Relaxed structures: Ti3N2

Films of Ti3N2 with (11-20) faces were cut to different thicknesses. Each has the bulk's composition, and bare surfaces. The in-plane lattice was held at the bulk's, and all atoms relaxed.

The (11-20) surface of Ti3N2 (R-3m), 4.5 Å film, relaxed in r2SCAN:
15
Lattice="7.3725 0.0063 0 -1.2222 5.0441 0 0 0 15.9808" pbc="T T F"
N 5.906 0.663 6.534
N 0.244 4.388 6.534
Ti 2.068 1.121 6.573
Ti -0.611 2.522 6.649
Ti 4.083 3.93 6.573
Ti 0 0 7.99
Ti 4.548 1.207 7.99
N 0.785 1.94 7.99
N 5.366 3.111 7.99
Ti 1.602 3.843 7.99
Ti -0.611 2.522 9.332
N 5.906 0.663 9.447
Ti 2.068 1.121 9.408
Ti 4.083 3.93 9.408
N 0.244 4.388 9.447

The (11-20) surface of Ti3N2 (R-3m), 4.5 Å film, relaxed in PBEsol:
15
Lattice="7.3073 -0.0003 0 -1.2159 5.0182 0 0 0 15.9808" pbc="T T F"
N 5.848 0.647 6.537
N 0.244 4.37 6.537
Ti 2.051 1.123 6.581
Ti 4.041 3.895 6.581
Ti -0.608 2.509 6.657
Ti 0 0 7.99
Ti 4.514 1.2 7.99
N 0.783 1.925 7.99
N 5.308 3.092 7.99
Ti 1.577 3.818 7.99
Ti -0.608 2.509 9.324
N 5.848 0.647 9.444
Ti 2.051 1.123 9.4
Ti 4.041 3.895 9.4
N 0.244 4.37 9.444

The (11-20) surface of Ti3N2 (R-3m), 6.0 Å film, relaxed in r2SCAN:
20
Lattice="7.3725 0.0063 0 -1.2222 5.0441 0 0 0 17.4712" pbc="T T F"
N 5.942 0.638 6.546
N 0.209 4.413 6.546
Ti 2.105 1.131 6.563
Ti -0.611 2.522 6.643
Ti 4.045 3.919 6.563
N 0.824 1.921 7.928
N 5.327 3.13 7.928
Ti 0 0 7.982
Ti 4.607 1.208 7.963
Ti 1.543 3.842 7.963
N 5.938 0.608 9.543
Ti 2.154 1.32 9.509
Ti -0.611 2.522 9.489
Ti 3.996 3.73 9.509
N 0.213 4.443 9.543
Ti 0 0 10.828
Ti 4.656 1.397 10.908
N 0.82 1.891 10.926
N 5.33 3.16 10.926
Ti 1.494 3.653 10.908

The (11-20) surface of Ti3N2 (R-3m), 6.0 Å film, relaxed in PBEsol:
20
Lattice="7.3073 -0.0003 0 -1.2159 5.0182 0 0 0 17.4712" pbc="T T F"
N 5.877 0.628 6.543
N 0.214 4.39 6.543
Ti 2.084 1.129 6.577
Ti 4.007 3.889 6.577
Ti -0.608 2.509 6.659
N 0.82 1.913 7.941
N 5.271 3.105 7.941
Ti 0 0 7.988
Ti 4.578 1.192 7.981
Ti 1.513 3.826 7.981
N 5.879 0.596 9.531
Ti 2.121 1.317 9.49
Ti -0.608 2.509 9.483
Ti 3.97 3.701 9.49
N 0.212 4.422 9.531
Ti 0 0 10.812
Ti 4.615 1.38 10.894
N 0.822 1.881 10.928
N 5.269 3.137 10.928
Ti 1.476 3.638 10.894

The (11-20) surface of Ti3N2 (R-3m), 7.5 Å film, relaxed in r2SCAN:
25
Lattice="7.3725 0.0063 0 -1.2222 5.0441 0 0 0 18.9616" pbc="T T F"
N 5.934 0.632 6.549
N 0.217 4.418 6.549
Ti 2.107 1.144 6.554
Ti 4.043 3.907 6.554
Ti -0.611 2.522 6.661
Ti 0 0 7.939
N 0.802 1.946 7.937
N 5.348 3.105 7.937
Ti 4.575 1.188 7.963
Ti 1.575 3.862 7.963
N 5.93 0.606 9.481
Ti 2.084 1.309 9.481
Ti -0.611 2.522 9.481
Ti 4.066 3.742 9.481
N 0.22 4.444 9.481
Ti 0 0 11.022
Ti 4.575 1.188 10.998
N 0.802 1.946 11.025
N 5.348 3.105 11.025
Ti 1.575 3.862 10.998
Ti -0.611 2.522 12.3
N 5.934 0.632 12.412
Ti 2.107 1.144 12.407
Ti 4.043 3.907 12.407
N 0.217 4.418 12.412

The (11-20) surface of Ti3N2 (R-3m), 7.5 Å film, relaxed in PBEsol:
25
Lattice="7.3073 -0.0003 0 -1.2159 5.0182 0 0 0 18.9616" pbc="T T F"
N 5.869 0.624 6.554
Ti 2.08 1.145 6.573
Ti 4.011 3.873 6.573
N 0.222 4.394 6.554
Ti -0.608 2.509 6.676
Ti 0 0 7.959
Ti 4.544 1.177 7.976
N 0.799 1.936 7.952
N 5.292 3.082 7.952
Ti 1.548 3.841 7.976
N 5.869 0.596 9.481
Ti 2.059 1.301 9.481
Ti -0.608 2.509 9.481
Ti 4.032 3.717 9.481
N 0.223 4.421 9.481
Ti 0 0 11.002
Ti 4.544 1.177 10.986
N 0.799 1.936 11.009
N 5.292 3.082 11.009
Ti 1.548 3.841 10.986
Ti -0.608 2.509 12.286
N 5.869 0.624 12.407
Ti 2.08 1.145 12.389
Ti 4.011 3.873 12.389
N 0.222 4.394 12.407

The (11-20) surface of Ti3N2 (R-3m), 8.9 Å film, relaxed in r2SCAN:
30
Lattice="7.3725 0.0063 0 -1.2222 5.0441 0 0 0 20.452" pbc="T T F"
N 5.934 0.623 6.545
Ti 2.077 1.165 6.543
Ti 4.073 3.886 6.543
N 0.216 4.428 6.545
Ti -0.611 2.522 6.624
N 0.803 1.945 7.945
N 5.348 3.105 7.945
Ti 0 0 7.97
Ti 4.58 1.175 7.951
Ti 1.57 3.876 7.951
Ti -0.611 2.522 9.433
N 5.951 0.585 9.476
Ti 2.105 1.353 9.487
Ti 4.046 3.698 9.487
N 0.2 4.465 9.476
Ti 0 0 11.019
Ti 4.657 1.176 10.965
N 0.811 1.943 10.976
N 5.339 3.107 10.976
Ti 1.493 3.875 10.965
N 5.959 0.583 12.507
Ti 2.181 1.354 12.501
Ti -0.611 2.522 12.482
Ti 3.969 3.697 12.501
N 0.192 4.467 12.507
Ti 0 0 13.828
Ti 4.684 1.364 13.909
N 0.827 1.906 13.908
N 5.323 3.145 13.908
Ti 1.466 3.687 13.909

The (11-20) surface of Ti3N2 (R-3m), 8.9 Å film, relaxed in PBEsol:
30
Lattice="7.3073 -0.0003 0 -1.2159 5.0182 0 0 0 20.452" pbc="T T F"
N 5.868 0.616 6.552
Ti 2.057 1.163 6.566
Ti -0.608 2.509 6.647
Ti 4.034 3.855 6.566
N 0.223 4.402 6.552
Ti 0 0 7.984
Ti 4.549 1.163 7.971
N 0.8 1.937 7.961
N 5.291 3.081 7.961
Ti 1.542 3.855 7.971
Ti -0.608 2.509 9.444
N 5.89 0.574 9.478
Ti 2.075 1.341 9.484
Ti 4.016 3.676 9.484
N 0.202 4.444 9.478
Ti 0 0 11.008
Ti 4.624 1.167 10.968
N 0.81 1.935 10.974
N 5.282 3.083 10.974
Ti 1.467 3.851 10.968
N 5.899 0.572 12.491
Ti 2.15 1.346 12.481
Ti -0.608 2.509 12.468
Ti 3.941 3.672 12.481
N 0.192 4.446 12.491
Ti 0 0 13.805
Ti 4.642 1.346 13.886
N 0.831 1.893 13.9
N 5.26 3.125 13.9
Ti 1.449 3.672 13.886
